Relaxed structures from a DFT study of C on In's site in In3AlAs4 (P-43m)

They can include metastable forms and reference structures, such as a clean host or a free molecule. Learned potentials proposed many of the starting structures, and made any amorphous part.

A periodic cell (Al6As24CIn17, charge +1), relaxed in r2SCAN+rVV10:
48
Lattice="-5.9727 -5.9727 5.9727 -5.9727 5.9727 5.9727 -5.9727 0 -11.9455" pbc="T T T"
In -8.883 0.115 -9.007
As -7.139 1.778 -7.726
As -10.457 -1.374 -7.451
Al -5.895 0.14 -6.103
In -8.888 3.048 -6.037
In -9.025 -2.93 -5.912
Al -11.869 -0.107 -5.869
Al -12.026 -5.831 -5.84
As -7.352 -1.339 -4.666
As -10.46 1.453 -4.581
As -4.548 1.478 -4.536
As -10.773 -4.197 -4.223
As -13.113 -1.728 -4.218
In -9.019 -0.105 -3.052
C -11.947 -2.964 -2.983
In -2.986 0.012 -2.99
In -11.941 2.99 -2.987
In -14.87 -0.103 -2.917
In -6.011 2.987 -2.94
As -10.774 -1.731 -1.752
As -4.539 -1.454 -1.462
As -7.47 1.347 -1.458
As -13.42 1.451 -1.391
As -10.492 4.539 -1.433
As -16.539 -1.333 -1.301
In -9.013 -3.023 -0.109
Al -12.014 -0.109 -0.101
Al -5.99 -0.025 -0.019
In -8.944 2.954 0.007
As -10.506 1.312 1.339
As -7.438 -1.47 1.367
As -1.451 -1.438 1.432
As -13.428 -1.375 1.479
As -4.601 1.446 1.456
As -7.403 4.514 1.462
In -5.929 -2.987 2.939
In -11.913 2.981 2.86
In -8.956 -0.054 2.988
In -15.003 0.117 3.03
In -5.997 2.984 3.113
As -7.397 -4.499 4.532
As -13.313 1.446 4.518
As -10.473 -1.471 4.61
As -7.403 1.311 4.637
Al -11.925 -0.025 5.994
In -8.971 2.953 5.96
In -8.899 -3.027 6.082
As -10.444 1.348 7.429

A periodic cell (Al6As24CIn17, charge -1), relaxed in r2SCAN+rVV10:
48
Lattice="-5.9727 -5.9727 5.9727 -5.9727 5.9727 5.9727 -5.9727 0 -11.9455" pbc="T T T"
In -8.876 0.09 -8.956
As -7.158 1.668 -7.659
As -10.482 -1.401 -7.43
Al -5.984 0.095 -6.074
In -8.88 2.969 -6.06
Al -11.955 -5.873 -5.887
In -9.062 -3.011 -5.906
Al -11.95 -0.111 -5.894
As -7.408 -1.388 -4.629
As -10.498 1.424 -4.587
As -4.571 1.452 -4.551
As -10.783 -4.302 -4.296
As -13.134 -1.69 -4.31
C -11.959 -3.003 -2.985
In -14.842 -0.119 -2.994
In -9.071 -0.122 -3.005
In -2.997 0.011 -2.997
In -11.957 2.969 -2.995
In -6.026 2.983 -2.966
As -10.775 -1.689 -1.671
As -7.47 1.356 -1.458
As -16.503 -1.383 -1.365
As -4.553 -1.444 -1.446
As -13.413 1.42 -1.403
As -10.524 4.544 -1.44
In -9.057 -2.962 -0.093
Al -11.964 -0.114 -0.094
Al -5.988 -0.004 -0.005
In -8.975 2.956 -0.012
As -7.433 -1.455 1.385
As -13.43 -1.403 1.441
As -1.443 -1.428 1.42
As -10.542 1.357 1.365
As -4.545 1.439 1.426
As -7.415 4.522 1.43
In -5.937 -2.988 2.946
In -11.961 2.982 2.915
In -8.968 -0.017 2.978
In -15.035 0.089 2.961
In -5.969 2.984 3.039
As -7.396 -4.52 4.531
As -13.391 1.438 4.527
As -10.51 -1.452 4.57
As -7.392 1.36 4.588
In -8.879 -2.956 6.046
Al -11.956 -0.004 5.963
In -8.964 2.959 5.961
As -10.468 1.36 7.41

A periodic cell (Al6As24CIn17, atomic moments summing to 0.5 μB), relaxed in r2SCAN+rVV10:
48
Lattice="-5.9727 -5.9727 5.9727 -5.9727 5.9727 5.9727 -5.9727 0 -11.9455" pbc="T T T"
In -8.872 0.111 -8.978
As -7.142 1.734 -7.692
As -10.46 -1.381 -7.435
Al -5.93 0.131 -6.09
In -8.879 3.014 -6.046
Al -11.979 -5.842 -5.853
In -9.036 -2.964 -5.9
Al -11.904 -0.113 -5.868
As -7.37 -1.353 -4.646
As -10.472 1.442 -4.58
As -4.549 1.471 -4.54
As -10.77 -4.243 -4.251
As -13.12 -1.711 -4.25
C -11.948 -2.978 -2.976
In -14.853 -0.108 -2.952
In -9.039 -0.111 -3.025
In -2.982 0.016 -2.989
In -11.943 2.98 -2.985
In -6.013 2.986 -2.95
As -10.77 -1.707 -1.709
As -4.536 -1.447 -1.452
As -7.464 1.353 -1.454
As -13.414 1.438 -1.391
As -10.503 4.549 -1.436
As -16.518 -1.354 -1.328
In -9.028 -2.988 -0.102
Al -11.981 -0.111 -0.099
Al -5.982 -0.014 -0.008
In -8.955 2.96 -0.003
As -7.432 -1.459 1.38
As -1.437 -1.427 1.434
As -10.518 1.337 1.353
As -4.571 1.446 1.446
As -7.404 4.521 1.448
As -13.42 -1.386 1.462
In -11.93 2.986 2.889
In -5.929 -2.982 2.951
In -8.958 -0.031 2.988
In -15.013 0.107 2.994
In -5.981 2.985 3.083
As -7.391 -4.505 4.541
As -13.346 1.445 4.523
As -10.487 -1.46 4.596
As -7.391 1.334 4.623
Al -11.934 -0.009 5.982
In -8.959 2.962 5.968
In -8.884 -2.986 6.074
As -10.452 1.362 7.425

A periodic cell (Al12As48CIn35, charge +1), relaxed in r2SCAN+rVV10:
96
Lattice="5.9727 11.9455 5.9727 5.9727 5.9727 -11.9455 -5.9727 11.9455 -5.9727" pbc="T T T"
As 1.17 19.685 -16.179
In -0.001 14.942 -14.93
In 2.916 18.036 -14.887
As 1.448 16.486 -13.376
As 4.479 25.272 -13.383
As 4.588 13.318 -13.309
Al 0.08 18.043 -12.054
In 2.929 20.896 -12.037
In 3.055 8.95 -11.858
Al 0.018 11.961 -11.93
In 3.017 14.929 -11.932
Al 5.959 23.898 -11.947
Al 5.901 6.099 -11.832
Al 6.049 11.872 -11.849
As -1.378 16.583 -10.611
As 4.501 22.461 -10.564
As 1.481 13.347 -10.482
As 4.558 16.524 -10.524
As 1.439 19.387 -10.514
As 7.394 25.326 -10.511
As 4.805 10.236 -10.209
In 3.066 6.096 -9.007
In -0.024 8.997 -8.954
C 5.975 8.984 -8.961
In 8.888 11.879 -9.003
In -0.001 14.972 -8.963
In 5.983 14.973 -8.961
In 3.002 17.949 -8.963
In 5.985 20.941 -8.959
In 2.988 23.908 -8.979
In 3.059 11.883 -8.912
In -3.021 11.979 -8.927
As 4.809 7.742 -7.719
As 7.148 10.228 -7.718
As 1.386 10.561 -7.389
As -1.499 13.438 -7.353
As 4.548 13.415 -7.41
As 1.431 16.534 -7.401
As 7.404 16.528 -7.398
As 4.542 19.393 -7.402
As 1.437 22.5 -7.397
As 4.553 25.325 -7.402
As 7.46 22.473 -7.348
In 3.058 9.034 -6.072
Al 5.917 11.863 -6.087
In 3.009 3.028 -5.989
Al 0.031 6.004 -6.007
In -3.008 8.999 -5.953
In 8.94 14.932 -5.99
In 2.983 14.968 -5.971
Al 5.963 17.95 -5.984
Al 0.021 17.978 -5.964
In 2.988 20.947 -5.958
Al -0.037 11.993 -5.947
In -3.058 15.008 -5.883
As 1.49 7.451 -4.615
As 7.389 13.3 -4.641
As 4.546 10.54 -4.543
As -1.491 10.586 -4.501
As 1.432 13.403 -4.548
As -1.394 16.525 -4.548
As 4.551 16.522 -4.548
As 10.502 16.488 -4.543
As 1.425 19.414 -4.507
As 7.373 19.381 -4.541
As 4.53 22.515 -4.523
In 0.004 3.023 -2.998
In -2.97 5.993 -2.977
In 3.024 6.011 -3.023
In 0.013 8.972 -2.982
In 5.987 8.999 -2.98
In 3.002 11.996 -2.986
In 6.029 14.948 -3.049
In 0.027 14.971 -2.984
In 2.995 17.957 -2.983
In -0.037 20.944 -2.923
As 1.452 4.58 -1.455
As 7.477 16.56 -1.481
As 4.559 7.433 -1.435
As 1.448 10.545 -1.431
As -1.393 13.404 -1.433
As 4.586 13.427 -1.446
As 1.443 16.526 -1.424
As 4.535 19.391 -1.414
As 1.382 22.562 -1.328
In 3.015 8.995 -0.003
Al 0.026 11.974 0.004
Al 5.988 11.986 0
In 3.014 14.971 -0.011
As 1.443 7.444 1.431
As 4.563 10.558 1.438
As 1.45 13.417 1.424
As 7.415 13.422 1.424
As 4.572 16.537 1.412
In 2.987 11.978 2.984
As 4.547 13.416 4.538

A periodic cell (Al12As48CIn35, atomic moments summing to 0.5 μB), relaxed in r2SCAN+rVV10:
96
Lattice="5.9727 11.9455 5.9727 5.9727 5.9727 -11.9455 -5.9727 11.9455 -5.9727" pbc="T T T"
As 1.185 19.628 -16.207
In 2.997 11.948 -14.918
In 0.003 14.931 -14.93
In 2.909 18.016 -14.919
As 1.442 16.484 -13.375
As 4.489 25.265 -13.38
As 4.58 13.312 -13.318
Al 0.037 18.02 -12.049
In 2.916 20.904 -12.036
In 3.069 8.964 -11.851
Al 0.014 11.942 -11.937
In 3.003 14.916 -11.939
Al 5.959 23.881 -11.944
Al 5.943 6.078 -11.835
Al 6.006 11.851 -11.844
As -1.389 16.551 -10.591
As 4.508 22.441 -10.557
As 1.47 13.332 -10.49
As 4.551 16.498 -10.519
As 1.432 19.363 -10.523
As 7.396 25.309 -10.512
As 4.795 10.247 -10.235
In 3.075 6.08 -8.973
In -0.006 8.972 -8.955
C 5.973 8.961 -8.952
In 8.879 11.856 -8.968
In -0.009 14.94 -8.967
In 5.98 14.943 -8.957
In 2.989 17.929 -8.964
In 5.981 20.923 -8.955
In 2.989 23.89 -8.977
In 3.068 11.862 -8.948
In -3.008 11.952 -8.932
As 4.795 7.688 -7.678
As 7.16 10.238 -7.68
As 1.411 10.537 -7.393
As -1.483 13.407 -7.355
As 4.547 13.381 -7.407
As 1.424 16.504 -7.403
As 7.406 16.502 -7.397
As 4.542 19.362 -7.402
As 10.523 19.368 -7.394
As 1.433 22.473 -7.401
As 7.45 22.451 -7.354
As 4.55 25.312 -7.403
In 3.065 8.98 -6.067
Al 5.95 11.846 -6.082
In 3.001 3.008 -5.984
Al 0.026 5.982 -5.995
In -3.001 8.977 -5.959
Al -0.024 11.959 -5.956
In 2.985 14.94 -5.976
In 8.952 14.921 -5.976
Al 0.006 17.938 -5.962
Al 5.972 17.93 -5.976
In 2.985 20.918 -5.962
In -3.065 14.949 -5.878
As 1.478 7.429 -4.599
As 4.548 10.519 -4.55
As 7.389 13.301 -4.619
As -1.481 10.56 -4.509
As 1.431 13.381 -4.544
As -1.416 16.497 -4.54
As 4.549 16.498 -4.548
As 10.511 16.487 -4.539
As 1.421 19.378 -4.517
As 7.395 19.362 -4.543
As 4.535 22.481 -4.529
In 0.006 3.001 -2.986
In 3.006 5.98 -3.011
In 0.002 8.953 -2.984
In 5.979 8.97 -2.985
In 3.001 11.963 -2.988
In 0.011 14.942 -2.979
In 6.024 14.934 -3.032
In 2.992 17.932 -2.984
In -0.028 20.918 -2.93
As 7.464 16.538 -1.47
As 1.444 4.556 -1.432
As 4.549 7.408 -1.43
As 1.44 10.524 -1.429
As -1.416 13.381 -1.426
As 4.577 13.399 -1.441
As 1.439 16.5 -1.423
As 4.539 19.365 -1.419
As 1.391 22.527 -1.347
In 3 8.968 0.006
Al 0.012 11.951 0.004
Al 5.984 11.959 0.001
In 3.008 14.944 -0.003
As 1.436 7.408 1.436
As 4.557 10.531 1.439
As 1.44 13.39 1.429
As 7.412 13.394 1.427
As 4.566 16.512 1.42
In 2.992 11.961 2.993

A periodic cell (Al6As24CIn17, charge +1), relaxed in HSE06:
48
Lattice="-5.9727 -5.9727 5.9727 -5.9727 5.9727 5.9727 -5.9727 0 -11.9455" pbc="T T T"
In -8.883 0.115 -9.007
As -7.139 1.778 -7.726
As -10.457 -1.374 -7.451
Al -5.895 0.14 -6.103
In -8.888 3.048 -6.037
In -9.025 -2.93 -5.912
Al -11.869 -0.107 -5.869
Al -12.026 -5.831 -5.84
As -7.352 -1.339 -4.666
As -10.46 1.453 -4.581
As -4.548 1.478 -4.536
As -10.773 -4.197 -4.223
As -13.113 -1.728 -4.218
In -9.019 -0.105 -3.052
C -11.947 -2.964 -2.983
In -2.986 0.012 -2.99
In -11.941 2.99 -2.987
In -14.87 -0.103 -2.917
In -6.011 2.987 -2.94
As -10.774 -1.731 -1.752
As -4.539 -1.454 -1.462
As -7.47 1.347 -1.458
As -13.42 1.451 -1.391
As -10.492 4.539 -1.433
As -16.539 -1.333 -1.301
In -9.013 -3.023 -0.109
Al -12.014 -0.109 -0.101
Al -5.99 -0.025 -0.019
In -8.944 2.954 0.007
As -10.506 1.312 1.339
As -7.438 -1.47 1.367
As -1.451 -1.438 1.432
As -13.428 -1.375 1.479
As -4.601 1.446 1.456
As -7.403 4.514 1.462
In -5.929 -2.987 2.939
In -11.913 2.981 2.86
In -8.956 -0.054 2.988
In -15.003 0.117 3.03
In -5.997 2.984 3.113
As -7.397 -4.499 4.532
As -13.313 1.446 4.518
As -10.473 -1.471 4.61
As -7.403 1.311 4.637
Al -11.925 -0.025 5.994
In -8.971 2.953 5.96
In -8.899 -3.027 6.082
As -10.444 1.348 7.429

A periodic cell (Al6As24CIn17, net moment 1 μB), relaxed in HSE06:
48
Lattice="-5.9727 -5.9727 5.9727 -5.9727 5.9727 5.9727 -5.9727 0 -11.9455" pbc="T T T"
In -8.872 0.111 -8.978
As -7.142 1.734 -7.692
As -10.46 -1.381 -7.435
Al -5.93 0.131 -6.09
In -8.879 3.014 -6.046
Al -11.979 -5.842 -5.853
In -9.036 -2.964 -5.9
Al -11.904 -0.113 -5.868
As -7.37 -1.353 -4.646
As -10.472 1.442 -4.58
As -4.549 1.471 -4.54
As -10.77 -4.243 -4.251
As -13.12 -1.711 -4.25
C -11.948 -2.978 -2.976
In -14.853 -0.108 -2.952
In -9.039 -0.111 -3.025
In -2.982 0.016 -2.989
In -11.943 2.98 -2.985
In -6.013 2.986 -2.95
As -10.77 -1.707 -1.709
As -4.536 -1.447 -1.452
As -7.464 1.353 -1.454
As -13.414 1.438 -1.391
As -10.503 4.549 -1.436
As -16.518 -1.354 -1.328
In -9.028 -2.988 -0.102
Al -11.981 -0.111 -0.099
Al -5.982 -0.014 -0.008
In -8.955 2.96 -0.003
As -7.432 -1.459 1.38
As -1.437 -1.427 1.434
As -10.518 1.337 1.353
As -4.571 1.446 1.446
As -7.404 4.521 1.448
As -13.42 -1.386 1.462
In -11.93 2.986 2.889
In -5.929 -2.982 2.951
In -8.958 -0.031 2.988
In -15.013 0.107 2.994
In -5.981 2.985 3.083
As -7.391 -4.505 4.541
As -13.346 1.445 4.523
As -10.487 -1.46 4.596
As -7.391 1.334 4.623
Al -11.934 -0.009 5.982
In -8.959 2.962 5.968
In -8.884 -2.986 6.074
As -10.452 1.362 7.425

A periodic cell (Al6As24CIn17, charge -1), relaxed in HSE06:
48
Lattice="-5.9727 -5.9727 5.9727 -5.9727 5.9727 5.9727 -5.9727 0 -11.9455" pbc="T T T"
In -8.873 0.089 -8.958
As -7.162 1.661 -7.657
As -10.478 -1.398 -7.43
Al -5.981 0.094 -6.071
In -8.875 2.97 -6.067
Al -11.954 -5.876 -5.889
In -9.065 -3.007 -5.899
Al -11.948 -0.109 -5.891
As -7.407 -1.39 -4.623
As -10.49 1.43 -4.592
As -4.564 1.454 -4.549
As -10.779 -4.308 -4.299
As -13.141 -1.688 -4.312
C -11.96 -3.004 -2.985
In -14.839 -0.119 -2.993
In -9.075 -0.122 -3.006
In -2.996 0.01 -2.994
In -11.955 2.962 -2.995
In -6.023 2.984 -2.969
As -10.772 -1.684 -1.668
As -7.472 1.359 -1.464
As -16.502 -1.387 -1.371
As -4.551 -1.447 -1.446
As -13.422 1.428 -1.402
As -10.525 4.541 -1.444
In -9.059 -2.963 -0.099
Al -11.969 -0.11 -0.096
Al -5.99 -0.003 -0.006
In -8.976 2.958 -0.014
As -7.437 -1.457 1.385
As -13.432 -1.403 1.442
As -1.439 -1.434 1.424
As -10.544 1.361 1.367
As -4.545 1.438 1.428
As -7.417 4.524 1.429
In -11.962 2.98 2.92
In -5.939 -2.986 2.951
In -8.968 -0.016 2.977
In -15.038 0.088 2.959
In -5.971 2.984 3.034
As -7.399 -4.517 4.531
As -13.395 1.436 4.525
As -10.503 -1.456 4.569
As -7.391 1.363 4.587
Al -11.952 -0.003 5.961
In -8.963 2.959 5.964
In -8.878 -2.96 6.052
As -10.468 1.364 7.415

A periodic cell (Al6As24CIn17, charge +1), relaxed in DD-RSH-CAM:
48
Lattice="-5.9727 -5.9727 5.9727 -5.9727 5.9727 5.9727 -5.9727 0 -11.9455" pbc="T T T"
In -8.88 0.116 -9.011
As -7.139 1.778 -7.729
As -10.455 -1.368 -7.452
Al -5.888 0.147 -6.108
In -8.882 3.057 -6.044
In -9.031 -2.922 -5.902
Al -11.863 -0.113 -5.862
Al -12.025 -5.828 -5.838
As -7.344 -1.331 -4.675
As -10.454 1.459 -4.593
As -4.548 1.476 -4.531
As -10.776 -4.198 -4.219
As -13.114 -1.733 -4.216
In -9.022 -0.108 -3.062
C -11.947 -2.964 -2.982
In -2.984 0.008 -2.986
In -11.941 2.982 -2.989
In -14.865 -0.105 -2.912
In -6.015 2.988 -2.938
As -10.776 -1.731 -1.752
As -4.545 -1.457 -1.461
As -7.473 1.34 -1.459
As -13.429 1.46 -1.382
As -10.497 4.533 -1.431
As -16.543 -1.33 -1.301
In -9.015 -3.03 -0.115
Al -12.024 -0.111 -0.107
Al -5.991 -0.025 -0.018
In -8.945 2.951 0.009
As -10.515 1.305 1.331
As -7.443 -1.471 1.362
As -1.444 -1.44 1.431
As -13.43 -1.367 1.484
As -4.608 1.447 1.459
As -7.397 4.514 1.463
In -5.926 -2.983 2.938
In -11.914 2.983 2.855
In -8.955 -0.049 2.987
In -15.008 0.117 3.036
In -5.999 2.983 3.117
As -7.392 -4.496 4.532
As -13.305 1.445 4.513
As -10.472 -1.47 4.609
As -7.396 1.303 4.646
Al -11.924 -0.026 5.994
In -8.97 2.951 5.962
In -8.9 -3.027 6.085
As -10.442 1.343 7.432

A periodic cell (Al6As24CIn17, net moment 1 μB), relaxed in DD-RSH-CAM:
48
Lattice="-5.9727 -5.9727 5.9727 -5.9727 5.9727 5.9727 -5.9727 0 -11.9455" pbc="T T T"
In -8.872 0.111 -8.978
As -7.142 1.734 -7.692
As -10.46 -1.381 -7.435
Al -5.93 0.131 -6.09
In -8.879 3.014 -6.046
Al -11.979 -5.842 -5.853
In -9.036 -2.964 -5.9
Al -11.904 -0.113 -5.868
As -7.37 -1.353 -4.646
As -10.472 1.442 -4.58
As -4.549 1.471 -4.54
As -10.77 -4.243 -4.251
As -13.12 -1.711 -4.25
C -11.948 -2.978 -2.976
In -14.853 -0.108 -2.952
In -9.039 -0.111 -3.025
In -2.982 0.016 -2.989
In -11.943 2.98 -2.985
In -6.013 2.986 -2.95
As -10.77 -1.707 -1.709
As -4.536 -1.447 -1.452
As -7.464 1.353 -1.454
As -13.414 1.438 -1.391
As -10.503 4.549 -1.436
As -16.518 -1.354 -1.328
In -9.028 -2.988 -0.102
Al -11.981 -0.111 -0.099
Al -5.982 -0.014 -0.008
In -8.955 2.96 -0.003
As -7.432 -1.459 1.38
As -1.437 -1.427 1.434
As -10.518 1.337 1.353
As -4.571 1.446 1.446
As -7.404 4.521 1.448
As -13.42 -1.386 1.462
In -11.93 2.986 2.889
In -5.929 -2.982 2.951
In -8.958 -0.031 2.988
In -15.013 0.107 2.994
In -5.981 2.985 3.083
As -7.391 -4.505 4.541
As -13.346 1.445 4.523
As -10.487 -1.46 4.596
As -7.391 1.334 4.623
Al -11.934 -0.009 5.982
In -8.959 2.962 5.968
In -8.884 -2.986 6.074
As -10.452 1.362 7.425

A periodic cell (Al6As24CIn17, charge -1), relaxed in DD-RSH-CAM:
48
Lattice="-5.9727 -5.9727 5.9727 -5.9727 5.9727 5.9727 -5.9727 0 -11.9455" pbc="T T T"
In -8.876 0.09 -8.956
As -7.158 1.668 -7.659
As -10.482 -1.401 -7.43
Al -5.984 0.095 -6.074
In -8.88 2.969 -6.06
Al -11.955 -5.873 -5.887
In -9.062 -3.011 -5.906
Al -11.95 -0.111 -5.894
As -7.408 -1.388 -4.629
As -10.498 1.424 -4.587
As -4.571 1.452 -4.551
As -10.783 -4.302 -4.296
As -13.134 -1.69 -4.31
C -11.959 -3.003 -2.985
In -14.842 -0.119 -2.994
In -9.071 -0.122 -3.005
In -2.997 0.011 -2.997
In -11.957 2.969 -2.995
In -6.026 2.983 -2.966
As -10.775 -1.689 -1.671
As -7.47 1.356 -1.458
As -16.503 -1.383 -1.365
As -4.553 -1.444 -1.446
As -13.413 1.42 -1.403
As -10.524 4.544 -1.44
In -9.057 -2.962 -0.093
Al -11.964 -0.114 -0.094
Al -5.988 -0.004 -0.005
In -8.975 2.956 -0.012
As -7.433 -1.455 1.385
As -13.43 -1.403 1.441
As -1.443 -1.428 1.42
As -10.542 1.357 1.365
As -4.545 1.439 1.426
As -7.415 4.522 1.43
In -5.937 -2.988 2.946
In -11.961 2.982 2.915
In -8.968 -0.017 2.978
In -15.035 0.089 2.961
In -5.969 2.984 3.039
As -7.396 -4.52 4.531
As -13.391 1.438 4.527
As -10.51 -1.452 4.57
As -7.392 1.36 4.588
In -8.879 -2.956 6.046
Al -11.956 -0.004 5.963
In -8.964 2.959 5.961
As -10.468 1.36 7.41
